Relaxed structures: amorphous C65B18N17 at 2.935 g/cm³

A learned potential made each cell by melting and quenching, and DFT then relaxed it at 0 K.

A cell of the glass, at a fixed density (B17C64N17), relaxed in r2SCAN+rVV10:
98
Lattice="8.766 0 0 0 8.766 0 0 0 8.766" pbc="T T T"
C 6.071 8.515 0.034
C 2.082 1.082 0.276
N 8.603 2.089 0.293
C 4.846 7.945 0.319
C 8.558 8.38 0.479
C 6.514 3.551 0.687
C 4.737 1.998 0.949
C 1.994 7.423 1.026
C 7.175 8.569 0.991
C 6.089 2.26 1.092
C 7.905 5.513 1.153
C 0.632 7.49 1.206
C 7.578 4.177 1.359
C 2.596 1.143 1.644
C 2.452 6.23 1.645
C 6.94 1.285 1.705
C 8.274 2.002 1.728
B 4.727 7.036 1.724
N 3.743 5.866 1.8
C 3.98 1.253 1.854
C 0.095 6.347 1.992
N 8.138 3.338 2.233
C 1.367 5.587 2.312
C 6.915 7.86 2.326
N 6.073 6.675 2.355
C 1.698 1.178 2.701
B 3.982 4.783 2.703
N 4.213 7.974 2.743
C 0.388 1.405 2.767
C 4.8 0.475 2.866
C 6.369 0.464 2.863
C 8.161 7.364 2.922
N 2.86 3.949 3.089
C 1.61 4.512 3.135
N 5.249 4.532 3.346
B 6.278 5.57 3.253
B 3.212 2.675 3.626
B 7.996 3.618 3.665
B 3.339 7.78 3.769
N 7.452 5.033 3.949
C 2.315 1.467 3.975
N 4.496 2.36 4.083
C 0.645 4.127 4.225
C 8.593 7.653 4.161
C 4.531 0.921 4.285
C 0.021 1.47 4.259
B 5.363 3.44 4.31
B 6.85 0.812 4.359
N 3.2 6.508 4.362
C 3.17 0.373 4.543
N 7.569 2.322 4.503
C 8.665 5.394 4.493
C 0.526 6.563 4.742
C 8.287 0.162 4.813
C 1.277 1.876 4.981
B 4.43 6.411 5.063
C 5.574 0.339 5.166
C 5.559 7.558 5.242
C 1.228 3.298 5.252
B 1.997 6.467 5.293
N 5.854 3.383 5.708
C 2.806 0.082 5.943
B 7.213 2.968 5.884
C 2.29 3.888 5.906
C 1.724 1.193 6.239
C 3.398 3.118 6.152
C 6.466 7.106 6.192
N 2.335 7.601 6.244
C 8.403 0.1 6.267
C 2.143 5.261 6.274
C 4.687 5.443 6.275
C 4.704 3.842 6.447
C 5.323 0.6 6.613
N 8.19 3.197 6.813
C 5.942 5.962 6.84
C 2.938 1.897 6.898
C 7.398 8.048 6.947
C 3.913 0.561 7.028
N 0.581 0.711 7.002
B 3.38 5.544 7.164
B 1.089 5.338 7.384
C 6.296 0.222 7.49
B 1.676 7.571 7.45
N 0.634 6.619 7.618
C 4.632 3.737 7.998
C 6.4 5.445 8.046
B 8.735 3.177 8.091
B 8.171 7.229 8.116
C 2.751 2.264 8.347
N 1.041 4.152 8.294
C 3.385 4.571 8.336
C 3.808 8.445 8.275
C 2.293 3.725 8.493
C 5.825 4.285 8.545
B 0.519 0.878 8.601
C 4.145 2.561 8.669
C 2.461 8.277 8.664
C 7.409 6.067 8.765

A cell of the glass, at a fixed density (B17C64N17), relaxed in r2SCAN+rVV10:
98
Lattice="8.766 0 0 0 8.766 0 0 0 8.766" pbc="T T T"
C 2.767 2.071 0.205
B 6.233 7.002 0.19
N 7.226 8.092 0.164
B 2.612 0.531 0.353
C 2.811 5.008 0.432
C 2.793 6.435 0.393
C 8.075 3.745 0.526
C 4.915 7.936 0.471
C 5.667 2.703 0.675
B 7.138 0.634 0.833
C 8.708 1.01 0.78
C 3.869 4.137 0.917
C 0.428 2.604 0.979
B 8.193 5.295 0.992
C 3.759 7.259 1.125
C 6.758 3.51 1.342
N 6.809 5.978 1.252
C 3.306 2.762 1.43
N 0.455 6.031 1.51
C 3.209 8.624 1.571
C 4.612 0.408 1.678
B 1.879 5.907 1.713
C 4.678 2.058 1.763
C 6.059 4.84 1.831
C 0.382 0.109 2.017
C 4.599 4.839 2.058
N 6.794 0.353 2.341
C 0.894 2.926 2.328
C 4.143 6.391 2.345
B 0.439 7.229 2.332
B 1.924 0.108 2.479
C 2.256 3.064 2.494
C 7.245 3.006 2.63
B 6.481 6.077 2.757
C 5.412 8.722 2.845
C 2.78 6.221 2.895
C 7.992 0.348 2.957
C 5.27 7.147 3.136
C 4.976 2.467 3.249
C 8.529 3.133 3.174
C 4.271 3.939 3.47
C 6.338 2.779 3.609
C 2.821 3.615 3.649
N 2.055 0.447 3.826
N 0.389 6.794 3.784
B 4.722 0.981 3.997
N 7.058 5.815 4.085
N 8.211 0.484 4.266
C 2.66 6.447 4.253
C 3.19 0.74 4.55
C 8.057 6.499 4.537
C 8.345 3.23 4.562
N 5.129 7.06 4.649
B 0.861 0.552 4.652
N 4.758 4.648 4.683
C 1.424 6.725 4.705
C 6.929 2.883 4.921
C 2.218 3.567 4.893
B 5.91 5.638 5.067
B 7.263 1.125 5.237
B 3.804 6.614 5.206
N 5.662 0.783 5.279
B 0.731 3.619 5.364
B 5.246 8.203 5.56
C 2.747 1.099 5.868
N 3.194 3.442 5.926
C 4.31 4.154 5.854
C 8.318 6.837 5.858
C 1.375 0.903 5.997
C 0.912 6.835 5.994
C 5.144 1.699 6.32
C 6.092 2.878 6.274
C 3.611 2.113 6.503
N 7.777 1.22 6.588
N 6.069 5.429 6.606
N 3.758 6.772 6.642
C 0.385 3.959 6.809
C 4.466 7.856 6.817
C 0.406 1.292 7.014
B 5.327 4.186 7.024
C 7.549 7.156 6.962
C 1.347 6.284 7.249
B 7.082 2.315 7.357
C 6.492 6.399 7.432
C 0.655 2.662 7.525
C 1.166 4.951 7.508
C 5.048 1.192 7.81
C 8.122 3.359 7.807
C 8.018 8.115 7.917
C 3.909 2.267 7.987
N 4.584 8.596 7.977
C 0.385 0.322 8.167
C 1.922 7.1 8.228
C 1.683 8.439 8.347
C 4.752 3.539 8.495
C 1.822 4.329 8.548
N 6.241 1.637 8.614
C 1.52 2.877 8.686

A cell of the glass, at a fixed density (B19C66N17), relaxed in r2SCAN+rVV10:
102
Lattice="8.8766 0 0 0 8.8766 0 0 0 8.8766" pbc="T T T"
N 5.489 3.784 0.027
C 7.962 5.62 0.047
C 3.81 7.118 0.029
C 2.455 7.489 0.094
B 5.127 8.047 0.147
C 8.675 7.001 0.237
C 1.369 2.122 0.274
C 6.503 6.044 0.277
B 7.64 0.649 0.415
C 1.97 8.704 0.704
C 8.502 4.628 0.97
N 4.464 1.843 1.125
C 7.869 3.465 1.068
N 3.256 4.091 1.069
C 1.054 4.888 1.236
B 4.585 3.349 1.252
C 1.719 2.432 1.555
C 0.186 7.162 1.598
N 5.464 8.47 1.551
N 8.024 1.103 1.782
C 2.005 3.856 1.781
N 6.265 6.151 1.818
B 5.227 0.942 1.927
C 2.236 0.088 2.068
B 8.143 2.5 2.173
C 1.014 6.079 2.177
B 5.999 7.451 2.408
C 2.045 1.438 2.463
N 5.314 3.777 2.502
B 6.086 4.957 2.695
C 8.491 7.87 2.688
C 7.859 0.218 2.755
C 2.326 6.565 2.775
C 2.73 7.887 2.939
C 2.322 4.194 3.148
N 5.773 1.412 3.174
C 0.057 5.701 3.384
B 5.435 2.772 3.524
C 2.824 5.488 3.482
C 8.332 3.109 3.573
C 8.182 4.563 3.696
C 8.354 6.95 3.728
C 6.721 0.517 3.797
C 2.352 1.827 3.841
C 2.678 3.244 3.998
N 6.833 4.858 4.022
C 6.199 7.935 3.991
C 3.501 8.241 4.162
B 3.49 0.84 4.325
C 3.805 5.273 4.471
B 0.97 1.462 4.615
C 4.846 7.526 4.731
C 8.451 2.269 4.793
C 4.852 6.016 4.845
C 7.496 7.438 4.812
N 0.839 0.163 5.043
C 7.448 1.046 5.012
C 4.745 2.901 5.004
C 3.59 3.888 4.984
B 6.231 5.349 5.287
C 4.085 1.655 5.404
B 2.136 8.243 5.434
C 8.308 8.723 5.532
B 0.875 5.703 5.659
N 1.635 6.935 5.801
C 5.872 2.911 5.863
C 7.159 6.516 5.96
C 6.745 1.775 6.162
C 5.06 7.725 6.226
C 2.814 4.036 6.254
C 1.564 4.49 6.329
C 8.063 2.603 6.388
C 3.376 1.515 6.541
N 6.198 4.121 6.473
C 8.435 5.956 6.477
N 2.949 0.097 6.653
B 0.629 7.131 6.895
C 6.189 7.186 6.855
C 4.194 8.554 6.943
C 8.634 8.461 7.074
C 0.24 2.037 7.231
C 7.461 3.776 7.235
B 6.149 1.142 7.529
C 3.53 3.748 7.476
B 5.068 4.19 7.5
C 8.323 4.951 7.54
C 0.515 0.719 7.581
N 3.489 2.284 7.689
C 0.881 4.334 7.699
N 4.862 0.378 8.002
C 0.864 2.911 8.101
C 6.396 7.351 8.347
B 1.322 6.666 8.46
C 7.782 8.09 8.487
N 6.86 1.619 8.637
B 4.143 1.509 8.692
B 6.923 3.126 8.745
C 3.057 4.679 8.681
N 1.625 5.161 8.677
C 5.38 5.218 8.69
C 4.063 5.772 8.727
C 1.27 0.762 8.789
